Relaxed structures: Pm-3m HoMg(111) on Fm-3m Au(111)

4 cells of HoMg(111) on 13 of Au(111), with [1-10] along [3-41]; the film is strained by −1.5% and −1.5% in the plane and +0.5% along its normal. The learned potential PET-MAD placed the film on the substrate, for up to three pairs of terminations. DFT then relaxed up to 6 Å on each side of the interface, with the rest of the substrate held and the rest of the film rigid, and the same atoms of each slab alone.

The interface (65 Au, 24 Ho and 24 Mg atoms), relaxed in r2SCAN+rVV10:
113
Lattice="-2.9074 10.0714 0 -7.2684 -7.5535 0 0 0 38.4" pbc="T T F"
Au -7.267 -5.878 7.3
Au -5.813 -3.36 7.3
Au -7.267 -0.842 7.3
Au -4.359 -0.842 7.3
Au -1.452 -0.842 7.3
Au -8.721 1.676 7.3
Au -5.813 1.676 7.3
Au -2.906 1.676 7.3
Au -7.267 4.194 7.3
Au -4.359 4.194 7.3
Au -1.452 4.194 7.3
Au -5.813 6.711 7.3
Au -2.906 6.711 7.3
Au -5.814 -5.04 9.728
Au -7.268 -2.522 9.728
Au -4.361 -2.522 9.728
Au -8.722 -0.004 9.728
Au -5.814 -0.004 9.728
Au -2.907 -0.004 9.728
Au -7.268 2.514 9.728
Au -4.361 2.514 9.728
Au -1.454 2.514 9.728
Au -5.814 5.032 9.728
Au -2.907 5.032 9.728
Au -4.361 7.549 9.728
Au -2.907 10.067 9.728
Au -7.268 -4.196 12.099
Au -4.361 -4.196 12.099
Au -8.722 -1.679 12.099
Au -5.815 -1.679 12.099
Au -2.907 -1.679 12.099
Au -7.268 0.839 12.099
Au -4.361 0.839 12.099
Au -1.454 0.839 12.099
Au -8.722 3.357 12.099
Au -5.815 3.357 12.099
Au -2.907 3.357 12.099
Au -4.361 5.875 12.099
Au -2.907 8.393 12.099
Au -2.909 6.716 14.322
Au -7.272 -0.921 14.43
Au -4.296 -0.894 14.378
Au -1.365 -0.783 14.438
Au -5.888 1.676 14.37
Au -2.878 1.761 14.376
Au -4.451 4.256 14.447
Au -8.711 1.801 14.538
Au -1.362 4.146 14.541
Au -5.918 6.66 14.559
Au -7.231 -5.855 14.742
Au -5.828 -3.385 14.692
Au -7.306 4.232 14.779
Au -5.734 -0.067 16.606
Au -2.857 0.131 16.624
Au -4.475 2.506 16.612
Au -8.773 0 16.658
Au -2.889 5.114 16.667
Au -4.304 7.516 16.663
Au -4.395 -2.562 17.101
Au -1.391 2.519 17.137
Au -7.28 2.58 17.168
Ho -7.24 -7.513 17.314
Ho -7.233 -2.541 17.27
Ho -5.837 5.046 17.359
Au -5.816 -5.011 18.552
Au -2.42 -1.396 18.857
Au -7.257 0.222 18.868
Au -3.409 3.654 18.861
Ho -4.37 0.841 19.109
Mg -2.886 6.686 19.25
Mg -4.827 -2.41 19.902
Mg -1.325 2.101 19.906
Mg -6.986 2.822 19.926
Ho -5.831 -5.038 21.419
Ho -2.069 -1.161 21.491
Ho -7.235 -0.145 21.512
Ho -3.772 3.824 21.501
Mg -8.047 -3.035 22.485
Mg -4.362 0.831 22.549
Mg -9.349 2.089 22.452
Mg -5.878 5.95 22.451
Ho -5.104 -2.114 23.494
Ho -1.44 1.666 23.501
Ho -6.538 2.952 23.501
Ho -2.917 6.704 23.565
Mg -5.821 -5.054 24.645
Mg -2.187 -1.277 24.645
Mg -7.275 -0.019 24.645
Mg -3.641 3.758 24.645
Ho -8.002 -2.956 25.737
Ho -4.367 0.821 25.737
Ho -9.455 2.08 25.737
Ho -5.821 5.856 25.737
Mg -5.092 -2.117 26.782
Mg -1.458 1.66 26.782
Mg -6.545 2.919 26.782
Mg -2.911 6.696 26.782
Ho -5.823 -5.056 27.958
Ho -2.189 -1.279 27.958
Ho -7.277 -0.021 27.958
Ho -3.643 3.756 27.958
Mg -8.004 -2.959 29.172
Mg -4.37 0.817 29.172
Mg -9.458 2.076 29.172
Mg -5.824 5.853 29.172
Ho -5.099 -2.122 29.99
Ho -1.464 1.654 29.99
Ho -6.552 2.913 29.99
Ho -2.918 6.69 29.99
Mg -5.825 -5.059 31.042
Mg -2.191 -1.283 31.042
Mg -7.279 -0.024 31.042
Mg -3.645 3.753 31.042

The strained slab of Pm-3m HoMg(111) alone (24 Ho and 24 Mg atoms), relaxed in r2SCAN+rVV10:
48
Lattice="-2.9074 10.0714 0 -7.2684 -7.5535 0 0 0 25.6" pbc="T T F"
Ho -7.914 -2.926 6.979
Ho -4.371 0.836 6.976
Ho -9.396 2.154 6.981
Ho -5.855 5.89 6.976
Mg -5.064 -2.087 8.045
Mg -1.448 1.683 7.994
Mg -6.513 2.942 8.023
Mg -2.895 6.715 7.968
Ho -5.801 -5.035 9.044
Ho -2.155 -1.252 9.029
Ho -7.259 0.009 9.036
Ho -3.615 3.783 9.027
Mg -7.977 -2.929 10.167
Mg -4.345 0.845 10.165
Mg -9.432 2.105 10.171
Mg -5.798 5.884 10.165
Ho -5.075 -2.106 11.268
Ho -1.442 1.671 11.256
Ho -6.528 2.93 11.262
Ho -2.895 6.706 11.252
Mg -5.805 -5.05 12.329
Mg -2.171 -1.274 12.329
Mg -7.258 -0.015 12.329
Mg -3.624 3.762 12.329
Ho -7.985 -2.952 13.421
Ho -4.351 0.825 13.421
Ho -9.439 2.083 13.421
Ho -5.805 5.86 13.421
Mg -5.075 -2.113 14.466
Mg -1.441 1.664 14.466
Mg -6.529 2.923 14.466
Mg -2.895 6.699 14.466
Ho -5.807 -5.052 15.642
Ho -2.173 -1.276 15.642
Ho -7.261 -0.017 15.642
Ho -3.626 3.76 15.642
Mg -7.988 -2.956 16.856
Mg -4.354 0.821 16.856
Mg -9.442 2.08 16.856
Mg -5.807 5.857 16.856
Ho -5.082 -2.119 17.674
Ho -1.448 1.658 17.674
Ho -6.536 2.917 17.674
Ho -2.902 6.694 17.674
Mg -5.809 -5.056 18.726
Mg -2.175 -1.279 18.726
Mg -7.263 -0.02 18.726
Mg -3.629 3.757 18.726

The interface (65 Au, 24 Ho and 24 Mg atoms), relaxed in r2SCAN+rVV10:
113
Lattice="-2.9074 10.0714 0 -7.2684 -7.5535 0 0 0 38.4" pbc="T T F"
Au -7.267 -5.878 7.487
Au -5.813 -3.36 7.487
Au -7.267 -0.842 7.487
Au -4.359 -0.842 7.487
Au -1.452 -0.842 7.487
Au -8.721 1.676 7.487
Au -5.813 1.676 7.487
Au -2.906 1.676 7.487
Au -7.267 4.194 7.487
Au -4.359 4.194 7.487
Au -1.452 4.194 7.487
Au -5.813 6.711 7.487
Au -2.906 6.711 7.487
Au -5.814 -5.04 9.915
Au -7.268 -2.522 9.915
Au -4.361 -2.522 9.915
Au -8.722 -0.004 9.915
Au -5.814 -0.004 9.915
Au -2.907 -0.004 9.915
Au -7.268 2.514 9.915
Au -4.361 2.514 9.915
Au -1.454 2.514 9.915
Au -5.814 5.032 9.915
Au -2.907 5.032 9.915
Au -4.361 7.549 9.915
Au -2.907 10.067 9.915
Au -7.268 -4.196 12.286
Au -4.361 -4.196 12.286
Au -8.722 -1.679 12.286
Au -5.815 -1.679 12.286
Au -2.907 -1.679 12.286
Au -7.268 0.839 12.286
Au -4.361 0.839 12.286
Au -1.454 0.839 12.286
Au -8.722 3.357 12.286
Au -5.815 3.357 12.286
Au -2.907 3.357 12.286
Au -4.361 5.875 12.286
Au -2.907 8.393 12.286
Au -7.368 -5.91 14.59
Au -1.515 -0.903 14.627
Au -8.727 1.62 14.58
Au -5.809 1.783 14.583
Au -2.935 1.858 14.596
Au -1.325 4.23 14.601
Au -5.751 -3.316 14.709
Au -7.245 -0.811 14.73
Au -4.32 -0.835 14.674
Au -7.239 4.253 14.676
Au -4.313 4.367 14.69
Au -5.832 6.731 14.759
Au -2.893 6.768 14.87
Au -6.024 -5.165 16.846
Au -5.549 0.304 16.919
Au -2.73 0.507 16.928
Au -2.964 9.895 16.869
Au -7.477 2.362 16.953
Au -4.528 2.905 17.033
Au -2.285 4.971 17.019
Au -6.763 -2.215 17.208
Au -4.995 6.537 17.418
Au -2.382 7.46 18.382
Au -1.233 2.522 18.508
Au -4.283 -1.514 18.572
Au -6.59 4.379 18.602
Mg -1.677 -1.062 18.758
Mg -5.625 -3.841 18.99
Mg -7.12 0.591 18.988
Mg -3.87 4.547 18.997
Ho -3.948 1.36 19.449
Ho -9.2 3.081 19.446
Ho -8.198 -2.328 19.741
Ho -5.73 6.61 20.275
Mg -2.734 7.611 21.026
Mg -5.19 -1.372 21.065
Mg -6.277 3.459 21.069
Mg -1.292 2.35 21.165
Ho -2.127 -0.608 22.204
Ho -5.601 -4.365 22.267
Ho -7.155 0.711 22.29
Ho -3.504 4.56 22.293
Mg -4.224 1.568 23.07
Mg -9.365 2.799 23.065
Mg -7.831 -2.26 23.151
Mg -5.681 6.58 23.401
Ho -4.953 -1.4 24.33
Ho -1.319 2.377 24.33
Ho -6.407 3.636 24.33
Ho -2.773 7.412 24.33
Mg -5.68 -4.337 25.423
Mg -2.046 -0.561 25.423
Mg -7.134 0.698 25.423
Mg -3.499 4.475 25.423
Ho -7.863 -2.241 26.507
Ho -4.229 1.536 26.507
Ho -9.317 2.795 26.507
Ho -5.683 6.572 26.507
Mg -4.954 -1.4 27.639
Mg -1.319 2.377 27.639
Mg -6.407 3.636 27.639
Mg -2.773 7.412 27.639
Ho -5.682 -4.34 28.777
Ho -2.047 -0.564 28.777
Ho -7.135 0.695 28.777
Ho -3.501 4.472 28.777
Mg -7.861 -2.24 29.787
Mg -4.227 1.537 29.787
Mg -9.314 2.796 29.787
Mg -5.68 6.573 29.787
Ho -4.958 -1.404 30.855
Ho -1.324 2.372 30.855
Ho -6.412 3.631 30.855
Ho -2.777 7.408 30.855

The strained slab of Pm-3m HoMg(111) alone (24 Ho and 24 Mg atoms), relaxed in r2SCAN+rVV10:
48
Lattice="-2.9074 10.0714 0 -7.2684 -7.5535 0 0 0 25.6" pbc="T T F"
Mg -5.783 -4.2 6.912
Mg -2.148 -0.422 6.91
Mg -7.236 0.843 6.913
Mg -3.603 4.617 6.915
Ho -7.961 -2.096 8.057
Ho -4.327 1.678 8.059
Ho -9.42 2.937 8.062
Ho -5.785 6.716 8.061
Mg -5.058 -1.264 8.78
Mg -1.423 2.514 8.777
Mg -6.512 3.769 8.772
Mg -2.878 7.545 8.776
Ho -5.784 -4.201 10.012
Ho -2.15 -0.424 10.012
Ho -7.24 0.836 10.012
Ho -3.606 4.611 10.012
Mg -7.966 -2.102 11.188
Mg -4.332 1.675 11.189
Mg -9.42 2.935 11.191
Mg -5.785 6.712 11.19
Ho -5.059 -1.26 12.191
Ho -1.425 2.517 12.191
Ho -6.513 3.776 12.191
Ho -2.879 7.552 12.191
Mg -5.786 -4.197 13.283
Mg -2.152 -0.421 13.283
Mg -7.24 0.838 13.283
Mg -3.605 4.615 13.283
Ho -7.969 -2.101 14.367
Ho -4.335 1.676 14.367
Ho -9.423 2.935 14.367
Ho -5.789 6.712 14.367
Mg -5.06 -1.26 15.499
Mg -1.425 2.517 15.499
Mg -6.513 3.776 15.499
Mg -2.879 7.552 15.499
Ho -5.788 -4.2 16.638
Ho -2.153 -0.424 16.638
Ho -7.241 0.835 16.638
Ho -3.607 4.612 16.638
Mg -7.967 -2.1 17.647
Mg -4.332 1.677 17.647
Mg -9.42 2.936 17.647
Mg -5.786 6.713 17.647
Ho -5.064 -1.264 18.715
Ho -1.429 2.512 18.715
Ho -6.517 3.771 18.715
Ho -2.883 7.548 18.715
